Relaxed structures: P42/mnm IrO2(100) on Pm-3m CsPbCl3(110)

3 cells of IrO2(100) on 1 of CsPbCl3(110), with [01-1] along [001]; the film is strained by +2.8% and +2.8% in the plane and −3.7% along its normal. The learned potential PET-MAD placed the film on the substrate, for up to three pairs of terminations. DFT then relaxed up to 6 Å on each side of the interface, with the rest of the substrate held and the rest of the film rigid, and the same atoms of each slab alone.

The interface (15 Cl, 5 Cs, 18 Ir, 36 O and 5 Pb atoms), relaxed in r2SCAN+rVV10:
79
Lattice="5.6251 0 0 0 7.9551 0 0 0 46.08" pbc="T T F"
Cl 2.805 6.743 7.036
Pb 2.804 4.307 8.13
Cs 5.62 0.031 8.637
Cl 5.623 4.157 8.563
Cl 2.805 1.853 10.049
Cl 2.815 5.548 10.513
Cl 0 0 12.192
Pb 2.813 0 12.192
Cs 0 3.978 12.192
Cl 2.813 1.989 14.18
Cl 2.813 5.966 14.18
Cs 0 0 16.169
Cl 0 3.978 16.169
Pb 2.813 3.978 16.169
Cl 2.813 1.989 18.158
Cl 2.813 5.966 18.158
Cl 0 0 20.147
Pb 2.813 0 20.147
Cs 0 3.978 20.147
Cl 3.108 5.756 21.932
Cl 2.521 1.87 22.341
Cs 5.279 0.22 23.934
Pb 2.748 4.093 24.359
Cl 0.111 3.732 25.224
Cl 2.345 6.657 25.319
O 1.419 1.164 26.448
O 3.148 3.855 26.546
O 5.123 6.508 26.463
Ir 4.868 4.679 27.236
Ir 1.138 7.308 27.235
Ir 2.942 2.004 27.35
O 0.924 5.473 28.032
O 2.804 0.161 28.07
O 4.64 2.811 28.054
O 5.605 0.174 28.616
O 1.792 2.872 28.591
O 3.742 5.491 28.624
Ir 0.178 2.015 29.409
Ir 2.063 4.688 29.4
Ir 3.953 7.317 29.414
O 4.174 1.191 30.234
O 0.422 3.851 30.225
O 2.306 6.498 30.233
O 1.366 1.197 30.747
O 3.238 3.851 30.741
O 5.12 6.498 30.754
Ir 3.006 2.025 31.566
Ir 4.883 4.675 31.567
Ir 1.133 7.327 31.568
O 2.783 0.192 32.37
O 4.658 2.844 32.37
O 0.908 5.495 32.37
O 5.595 0.196 32.916
O 1.845 2.847 32.916
O 3.72 5.499 32.916
Ir 0.191 2.032 33.721
Ir 2.066 4.683 33.721
Ir 3.941 7.335 33.721
O 4.178 1.199 34.567
O 0.428 3.851 34.567
O 2.303 6.503 34.567
O 1.374 1.196 35.036
O 3.249 3.847 35.036
O 5.124 6.499 35.036
Ir 3.001 2.034 35.89
Ir 4.876 4.686 35.89
Ir 1.126 7.337 35.89
O 2.717 0.246 36.785
O 4.592 2.897 36.785
O 0.842 5.549 36.785
O 5.589 0.203 37.205
O 1.839 2.855 37.205
O 3.714 5.507 37.205
Ir 0.16 2.058 38.022
Ir 2.035 4.709 38.022
Ir 3.91 7.361 38.022
O 4.389 1.06 38.981
O 0.638 3.711 38.981
O 2.514 6.363 38.981

The slab of Pm-3m CsPbCl3(110) alone (15 Cl, 5 Cs and 5 Pb atoms), relaxed in r2SCAN+rVV10:
25
Lattice="5.6251 0 0 0 7.9551 0 0 0 32" pbc="T T F"
Cl 2.805 6.743 6.868
Pb 2.804 4.307 7.961
Cl 5.623 4.157 8.394
Cs 5.62 0.031 8.468
Cl 2.805 1.853 9.88
Cl 2.815 5.548 10.345
Cl 0 0 12.023
Pb 2.813 0 12.023
Cs 0 3.978 12.023
Cl 2.813 1.989 14.012
Cl 2.813 5.966 14.012
Cs 0 0 16
Cl 0 3.978 16
Pb 2.813 3.978 16
Cl 2.813 1.989 17.989
Cl 2.813 5.966 17.989
Cl 0 0 19.978
Pb 2.813 0 19.978
Cs 0 3.978 19.978
Cl 2.81 5.549 21.655
Cl 2.808 1.85 22.126
Cs 5.621 0.049 23.542
Cl 5.624 4.167 23.613
Pb 2.806 4.314 24.04
Cl 2.805 6.746 25.132

The strained slab of P42/mnm IrO2(100) alone (18 Ir and 36 O atoms), relaxed in r2SCAN+rVV10:
54
Lattice="5.6251 0 0 0 7.9551 0 0 0 25.92" pbc="T T F"
O 1.486 1.132 6.686
O 3.36 3.784 6.685
O 5.235 6.436 6.685
Ir 2.976 2.066 7.59
Ir 4.851 4.718 7.59
Ir 1.101 7.369 7.59
O 2.786 0.211 8.385
O 4.661 2.863 8.385
O 0.911 5.514 8.385
O 5.56 0.237 8.875
O 1.81 2.889 8.875
O 3.685 5.54 8.875
Ir 0.188 2.049 9.726
Ir 2.063 4.701 9.726
Ir 3.938 7.353 9.726
O 4.185 1.215 10.56
O 0.435 3.867 10.56
O 2.31 6.518 10.561
O 1.377 1.211 11.053
O 3.252 3.863 11.053
O 5.127 6.514 11.053
Ir 3.011 2.043 11.886
Ir 4.886 4.695 11.886
Ir 1.136 7.347 11.886
O 2.786 0.212 12.69
O 4.661 2.864 12.69
O 0.911 5.516 12.69
O 5.598 0.216 13.235
O 1.848 2.867 13.235
O 3.723 5.519 13.235
Ir 0.194 2.052 14.041
Ir 2.069 4.704 14.041
Ir 3.944 7.355 14.041
O 4.181 1.219 14.886
O 0.431 3.871 14.886
O 2.306 6.523 14.886
O 1.377 1.216 15.356
O 3.252 3.868 15.356
O 5.127 6.519 15.356
Ir 3.004 2.054 16.209
Ir 4.879 4.706 16.209
Ir 1.129 7.357 16.209
O 2.72 0.266 17.105
O 4.595 2.918 17.105
O 0.845 5.569 17.105
O 5.592 0.223 17.525
O 1.842 2.875 17.525
O 3.717 5.527 17.525
Ir 0.163 2.078 18.341
Ir 2.038 4.729 18.341
Ir 3.913 7.381 18.341
O 4.392 1.08 19.301
O 0.642 3.731 19.301
O 2.517 6.383 19.301
